Relaxed structures from a DFT study of an O vacancy near the interface of amorphous HfO2 on amorphous InGaZnO4

They can include metastable forms and reference structures, such as a clean host or a free molecule. Learned potentials proposed many of the starting structures, and made any amorphous part.

A periodic cell (Ga40Hf80In40O319Zn40), relaxed in HSE06:
519
Lattice="11 11 0 -11 11 0 0 0 26.3517" pbc="T T T"
O -4.936 8.414 0.118
O 6.053 8.424 0.123
O -3.065 12.087 0.054
O 7.897 12.08 0.052
In -9.276 9.329 0.24
In 1.705 9.332 0.277
O 4.353 5.744 0.43
O 4.364 16.715 0.417
O -5.793 11.088 0.482
O 5.207 11.107 0.462
Ga 0.858 4.352 0.73
O -7.566 8.281 0.652
O 3.426 8.295 0.669
Ga 0.839 15.326 0.698
O -0.619 16.598 0.843
In -1.433 2.139 0.9
O -0.627 5.608 0.859
Zn -5.762 13.027 1.018
Zn 5.231 13.043 1
In -1.379 13.069 0.951
O 0.201 18.961 1.129
O 0.164 7.979 1.161
O -3.311 9.797 1.51
O 7.669 9.804 1.517
Zn 6.947 7.444 1.583
Zn -4.039 7.466 1.592
O -3.813 5.413 1.669
O -3.826 16.393 1.675
In -6.138 9.559 1.81
In 4.871 9.572 1.793
In -1.297 9.521 1.94
O -10.249 10.284 1.865
O 0.744 10.305 1.894
In -9.115 12.039 1.918
In 1.896 12.051 1.879
In -1.299 20.514 1.861
O 0.773 2.852 1.995
O 1.827 5.403 1.995
O 0.729 13.813 1.96
O 1.827 16.351 1.972
Zn -3.712 11.595 2.089
Zn 7.278 11.617 2.051
Ga -1.993 5.51 2.201
In 3.631 6.611 2.198
O -7.355 13.141 2.213
O 3.641 13.193 2.19
Ga -2.003 16.494 2.178
In 3.621 17.603 2.155
O -2.239 18.427 2.289
O -2.256 7.427 2.359
O -4.392 13.395 2.389
O 6.602 13.431 2.377
Ga 0.652 6.804 2.52
Ga 0.651 17.762 2.473
O -1.759 3.675 2.626
O -1.758 14.662 2.6
O 3.235 10.514 2.737
O -1.74 11.872 2.733
O 9.257 11.901 2.667
O -5.676 7.729 2.776
O 5.338 7.753 2.783
O -7.775 10.435 2.807
Zn 2.952 3.778 2.896
Zn 2.968 14.815 2.903
Zn -4.79 15.187 2.946
Zn 6.195 15.227 2.903
O 1.989 7.873 3.141
O 2.001 18.808 3.116
O -5.122 10.814 3.414
O 5.857 10.856 3.379
O 4.505 4.888 3.464
O 4.517 15.921 3.49
O -0.544 5.922 3.639
Ga -9.326 9.608 3.558
Ga 1.756 9.679 3.592
O -0.548 16.915 3.614
Zn -6.738 11.918 3.702
Zn 4.249 11.968 3.696
In 0.093 3.846 3.801
Zn 8.178 13.448 3.84
In 0.086 14.825 3.767
Zn -2.769 13.417 3.865
O -0.738 20.267 3.918
O -0.799 9.259 3.989
O -9.766 11.59 4.093
O 1.209 11.586 4.144
O -3.382 16.969 4.53
In -1.924 18.568 4.498
O 1.985 3.984 4.577
O -3.427 5.917 4.572
In -1.945 7.545 4.567
In 10.206 11.342 4.576
O 1.967 15.005 4.569
In -5.273 7.087 4.724
In -0.776 11.265 4.72
In 5.743 7.161 4.755
Ga 6.856 10.346 4.8
Ga -4.158 10.317 4.875
O 3.642 6.82 4.962
O -3.797 8.567 5.008
O 7.253 8.611 4.967
O -4.189 14.23 5.016
O 3.639 17.777 5.029
O 6.804 14.185 5.07
O -0.813 2.606 5.18
O 8.199 11.605 5.231
O -0.864 13.644 5.162
O -2.787 11.566 5.304
O -8.922 9.426 5.412
O 2.414 9.588 5.357
O -7.241 12.673 5.399
O 3.753 12.763 5.385
In 3.604 4.825 5.549
In 3.577 15.77 5.602
Ga -3.808 4.74 5.934
Ga -3.762 15.782 5.88
Zn -5.528 13.105 6.037
Zn 5.47 13.082 6.047
Ga 2.946 8.035 6.119
In -8.969 11.599 6.085
In 2.067 11.586 6.132
Ga -8.01 8.023 6.153
O 6.005 11.034 6.299
O -5.014 11.052 6.343
O -5.393 16.553 6.303
O -5.449 5.497 6.375
O -1.219 7.402 6.51
O -1.127 18.491 6.455
O -0.028 21.722 6.483
O 4.74 8.401 6.738
O -6.273 8.459 6.748
O 0.071 10.646 6.673
Zn 0.343 19.783 6.739
Ga -0.408 3 6.936
Ga -0.397 14.069 6.894
Ga -3.219 11.942 7.127
Ga 7.76 11.886 7.071
O 1.741 7.424 7.324
Zn 0.118 8.7 7.283
O 0 4.715 7.38
Ga 4.946 10.061 7.441
O 0.044 15.779 7.416
O -2.689 15.862 7.379
O 1.779 18.464 7.397
O -2.773 4.78 7.452
Ga -6.116 10.126 7.491
O 1.039 13.014 7.473
O 0.966 1.884 7.607
O 3.217 4.489 7.554
Ga -1.363 5.993 7.63
Ga -1.286 17.084 7.581
Zn 5.524 6.892 7.736
Zn -5.432 6.962 7.706
O -7.861 10.707 7.71
O 6.469 13.124 7.739
O -4.504 13.217 7.687
O 3.148 15.419 7.654
O -1.837 2.113 7.794
O 3.312 10.864 7.77
O -1.768 13.165 7.794
Zn 1.656 5.596 8.023
O 8.494 10.514 8.053
Zn 1.672 16.688 8.131
O -2.479 10.637 8.174
In 10.399 11.35 8.436
In -0.538 11.476 8.598
O 7.169 7.198 8.699
O -3.83 7.292 8.693
Zn 2.164 13.784 8.776
O 0.584 20.527 8.842
In -3.237 14.45 8.921
In -3.276 3.346 8.984
O 5.838 10.294 9.021
O -5.229 10.408 9.045
Zn 1.986 2.252 9.165
Ga 4.122 4.528 9.242
O 4.427 6.42 9.24
In 7.617 9.097 9.241
O 4.49 17.449 9.236
In -3.38 9.182 9.279
Ga -8.637 9.993 9.252
Zn 5.412 12.293 9.309
Ga 4.264 15.584 9.28
O -0.769 17.658 9.326
O -0.892 6.485 9.355
Zn -5.563 12.382 9.404
Ga 2.772 10.383 9.466
O -7.114 13.667 9.54
O 3.999 13.736 9.516
Ga -0.13 8.355 9.746
O 1.164 11.035 9.799
O 3.586 8.839 10.024
O -7.373 8.905 10.003
O -4.971 15.493 9.972
O 6.119 15.509 9.991
O 2.318 5.339 10.076
O 2.349 16.445 10.086
Ga -0.095 19.306 10.061
O -8.881 11.448 10.29
O -3.965 13.028 10.302
O 10.038 11.899 10.395
O 6.905 12.849 10.44
Ga 3.022 7.097 10.488
In -4.678 6.631 10.55
In 6.254 6.565 10.559
O -1.716 9.016 10.632
O 4.055 11.312 10.584
O -1.194 12.125 10.558
O -2.063 14.99 10.572
Ga 3.144 18.148 10.55
O -1.714 19.99 10.597
O -2.172 3.866 10.74
O 1.472 13.747 10.687
Ga -1.472 5.611 10.829
Ga -1.417 16.687 10.784
O 1.324 2.715 10.962
O 1.28 7.86 10.984
O 6.516 8.709 11.067
O -4.521 8.785 11.082
Ga 4.931 9.661 11.053
Ga -6.098 9.822 11.106
O 1.393 18.91 11.07
O -5.987 11.649 11.293
In -2.978 11.635 11.398
In 8.306 11.681 11.401
Zn 0.389 11.518 11.523
In 3.29 12.993 11.488
Ga 1.653 4.381 11.627
Zn -10.393 11.603 11.555
In -7.641 12.836 11.567
Ga 1.666 15.395 11.552
O -2.863 17.428 11.617
O -2.885 6.404 11.67
Zn -4.362 14.387 11.69
Zn 6.845 14.434 11.738
O -6.462 6.743 11.842
O 4.436 6.775 11.832
O -0.078 5.122 11.924
O -0.03 16.137 11.855
O 3.516 14.992 12.035
O 3.446 3.926 12.147
In -1.284 14.127 12.377
In -2.4 8.459 12.537
In -2.378 19.439 12.537
In -1.147 3.22 12.567
O 0.262 9.933 12.627
O 0.244 20.925 12.564
Ga 0.981 8.262 12.844
O -6.757 9.412 12.801
Ga 4.378 5.284 12.875
O 4.588 9.733 12.853
O -3.186 13.176 12.916
O 7.935 13.155 12.938
Ga 4.453 16.261 12.891
O 8.009 10.486 13.014
Ga 1.049 19.313 12.957
O -3.069 10.502 13.067
O -4.892 15.58 13.117
O -0.212 1.538 13.215
O 2.707 12.079 13.237
O -0.185 12.593 13.185
O 6.166 15.549 13.18
O -8.349 12.022 13.331
O -0.595 18.425 13.296
O 1.973 6.695 13.418
O -0.641 7.45 13.377
O 2.015 17.698 13.432
O 1.28 14.911 13.502
O 1.144 3.904 13.618
Zn -5.42 8.351 13.552
Zn 5.703 8.471 13.65
Zn -3.25 16.777 13.657
Zn -3.258 5.836 13.76
O 7.319 7.641 13.877
O -3.738 7.682 13.871
O -1.59 15.55 13.923
O -1.638 4.61 14.043
Zn -0.664 10.73 14.023
Zn 10.326 10.709 13.999
Zn 3.27 10.356 14.111
Hf 0.237 16.668 14.064
Hf 0.208 5.722 14.151
Zn -7.73 10.324 14.157
Hf 1.467 13.143 14.424
Hf 1.449 2.118 14.485
O 4.223 5.546 14.709
O 1.905 8.89 14.678
Hf -3.583 11.961 14.653
Hf 7.435 11.954 14.656
O 4.245 16.522 14.713
O 1.838 19.859 14.732
O -5.349 13.272 15.104
O 5.674 13.258 15.084
Hf 2.98 7.182 15.239
O -6.291 8.215 15.349
O 4.729 8.235 15.348
Hf 2.977 18.144 15.258
O -2.003 10.907 15.39
O 8.988 10.879 15.39
Hf 5.654 15.239 15.406
Hf -5.368 15.254 15.389
O -10.319 11.311 15.527
O 0.707 11.334 15.499
O -3.658 16.156 15.58
O -3.675 5.205 15.707
O 6.105 10.823 15.749
O 8.453 13.349 15.74
O -2.525 13.359 15.708
O 1.634 5.715 15.808
O -4.914 10.837 15.753
O 2.911 13.633 15.822
O 1.651 16.647 15.798
O -0.791 16.998 15.839
O -0.81 6.012 15.941
O -8.111 13.633 15.86
O 0.153 13.816 15.891
O 0.117 2.781 15.957
O 3.351 10.766 16.033
O -7.656 10.747 16.063
Hf -1.839 15.284 16.142
Hf -1.823 4.27 16.222
Hf -6.471 12.263 16.546
Hf 4.527 12.275 16.532
Hf -0.984 1.156 16.589
Hf -0.956 12.191 16.567
Hf -9.684 9.728 16.73
Hf 1.341 9.748 16.697
Hf -5.157 9.037 16.802
Hf 5.849 9.047 16.829
O -3.484 8.042 16.946
O 7.51 8.026 16.96
O 2.413 7.88 17.117
O -0.177 8.273 17.12
O 2.387 18.851 17.128
O -0.209 19.251 17.117
O -5.588 15.323 17.338
O 5.367 15.28 17.338
Hf 0.602 6.421 17.445
Hf 1.767 14.361 17.444
Hf 0.574 17.393 17.396
Hf 1.765 3.347 17.497
O -0.134 15.339 17.622
O -0.116 4.335 17.665
O -0.51 10.616 17.794
O 10.493 10.596 17.82
O -5.903 7.419 17.933
O 5.088 7.427 17.939
O -2.7 15.657 17.916
O -2.698 4.607 17.984
O 5.852 12.476 18.049
Hf -1.945 8.759 18.13
O -5.137 12.488 18.054
Hf -1.953 19.752 18.148
Hf -4.242 6.111 18.157
Hf -4.26 17.123 18.185
O -1.655 1.963 18.314
O 2.267 10.274 18.339
O -1.674 12.98 18.279
O -7.516 13.289 18.27
O 3.468 13.289 18.251
O -8.737 10.261 18.362
O 2.103 5.156 18.545
O -5.898 9.939 18.528
O 5.096 9.938 18.542
O 2.084 16.155 18.524
O -3.04 10.396 18.553
O 7.952 10.393 18.555
O 1.027 12.977 18.604
O 1.047 1.977 18.674
Hf -7.452 8.509 19.028
Hf 3.536 8.514 19.026
O -2.863 7.185 19.203
Hf -5.771 14.23 19.161
Hf 5.215 14.217 19.154
O -2.88 18.206 19.231
Hf -1.163 3.755 19.317
O -0.409 6.141 19.322
Hf -1.184 14.774 19.271
O -0.414 17.161 19.295
Hf -1.321 11.411 19.624
O -5.154 5.29 19.699
O 1.664 7.778 19.68
Hf -4.678 11.263 19.75
Hf 9.687 11.392 19.659
Hf -8.425 11.843 19.697
Hf 2.546 11.854 19.674
O -5.172 16.31 19.718
O 1.68 18.789 19.706
Hf 6.314 11.265 19.757
O -1.01 8.996 19.954
O -1.008 20.007 19.967
O -4.154 13.534 20.185
O 6.834 13.503 20.18
Hf 1.369 16.779 20.343
Hf 1.377 5.775 20.37
O -6.427 12.282 20.379
O 4.546 12.281 20.369
O -2.352 4.758 20.548
O -2.38 15.778 20.495
O -7.988 9.934 20.626
O 2.983 9.934 20.613
O -10.456 11.175 20.624
O 0.528 11.182 20.596
O 0.43 4.035 20.723
O -6.728 7.606 20.667
O 4.252 7.611 20.671
O -1.285 13.197 20.715
O 0.398 15.051 20.7
O -1.271 2.177 20.759
O -6.825 14.833 20.798
O 4.17 14.836 20.788
Hf -1.741 6.669 20.915
O -2.882 11.172 20.913
O 8.111 11.165 20.921
Hf -1.744 17.668 20.912
Hf 0.796 9.136 21.035
Hf 0.804 20.131 21.047
O -5 9.928 21.444
O -8.708 13 21.395
O 2.256 13.018 21.371
O 5.991 9.929 21.451
Hf 4.664 5.728 21.604
Hf 4.667 16.726 21.588
Hf -3.493 3.562 21.746
O 0.162 7.031 21.738
O 0.157 18.031 21.736
Hf -3.452 14.576 21.754
Hf 0.4 2.234 21.877
O -3.072 7.83 21.863
Hf 0.365 13.255 21.867
O -3.056 18.828 21.886
O 2.54 5.934 21.983
O 2.539 16.928 21.959
O -4.495 5.23 22.284
Hf -6.801 9.237 22.261
Hf 4.184 9.231 22.253
Hf -6.856 13.343 22.33
Hf 4.113 13.337 22.313
O -4.497 16.224 22.29
Hf -3.088 9.778 22.381
Hf 7.903 9.78 22.399
O 2.076 8.695 22.601
O -0.908 9.551 22.567
O 2.09 19.685 22.605
O -0.917 20.564 22.576
O 4.027 11.237 22.84
O -2.07 16.586 22.826
O -2.053 5.639 22.859
O -6.941 11.24 22.855
O -4.812 13.449 22.896
O 6.148 13.439 22.886
O -5.914 7.398 23.091
O 5.086 7.395 23.089
O -2.297 2.902 23.237
O 4.148 4.291 23.215
O -2.22 13.853 23.201
O 4.14 15.294 23.202
Hf 1.531 6.97 23.445
O 0.592 11.828 23.443
Hf 1.542 17.953 23.428
O 0.613 0.822 23.462
O 0.398 3.391 23.529
O 0.427 14.407 23.518
Hf -3.748 6.74 23.562
Hf -3.758 17.731 23.568
O -2.474 11.114 24.005
O 8.518 11.119 24.016
O -3.757 8.782 24.104
O 7.239 8.778 24.116
Hf -1.311 4.425 24.339
O -7.743 13.123 24.306
O 3.254 13.126 24.297
Hf -1.308 15.42 24.321
Hf -0.588 10.403 24.373
Hf 10.405 10.422 24.376
O -7.016 9.284 24.504
O 3.98 9.28 24.495
Hf -3.622 12.976 24.544
O 0.093 6.031 24.584
O -4.863 11.334 24.595
O 6.127 11.322 24.568
Hf 7.316 13.003 24.567
O 0.099 17.026 24.568
O 2.953 6.357 24.691
O 2.962 17.347 24.685
O -5.106 5.863 24.884
O 0.634 8.633 24.913
Hf 4.131 11.247 24.867
Hf -6.859 11.255 24.881
O -5.113 16.873 24.901
O 0.625 19.64 24.895
Hf 1.202 2.071 25.009
Hf 1.195 13.062 24.985
Hf 3.975 4.369 25.181
O -2.503 6.382 25.246
Hf 3.975 15.357 25.162
O -2.488 17.399 25.215
Hf -6.415 7.434 25.304
Hf 4.574 7.437 25.318
O -2.835 14.669 25.467
O -2.781 3.629 25.567
O 5.546 14.092 25.736
Hf -3.703 10.033 25.788
Hf 7.283 10.037 25.785
O -5.487 14.108 25.783
Hf -0.829 18.281 25.843
O -0.19 0.803 25.93
O -0.273 3.337 25.937
Hf -0.839 7.282 25.861
O -1.694 9.241 25.864
O -0.168 11.771 25.926
O -0.308 14.304 25.92
O -1.688 20.254 25.891
O 2.235 3.711 26.009
O 2.222 14.704 25.984
O -8.61 11.381 26.127
O 2.391 11.381 26.117
Zn -4.179 4.808 26.23
Zn -4.226 15.769 26.248
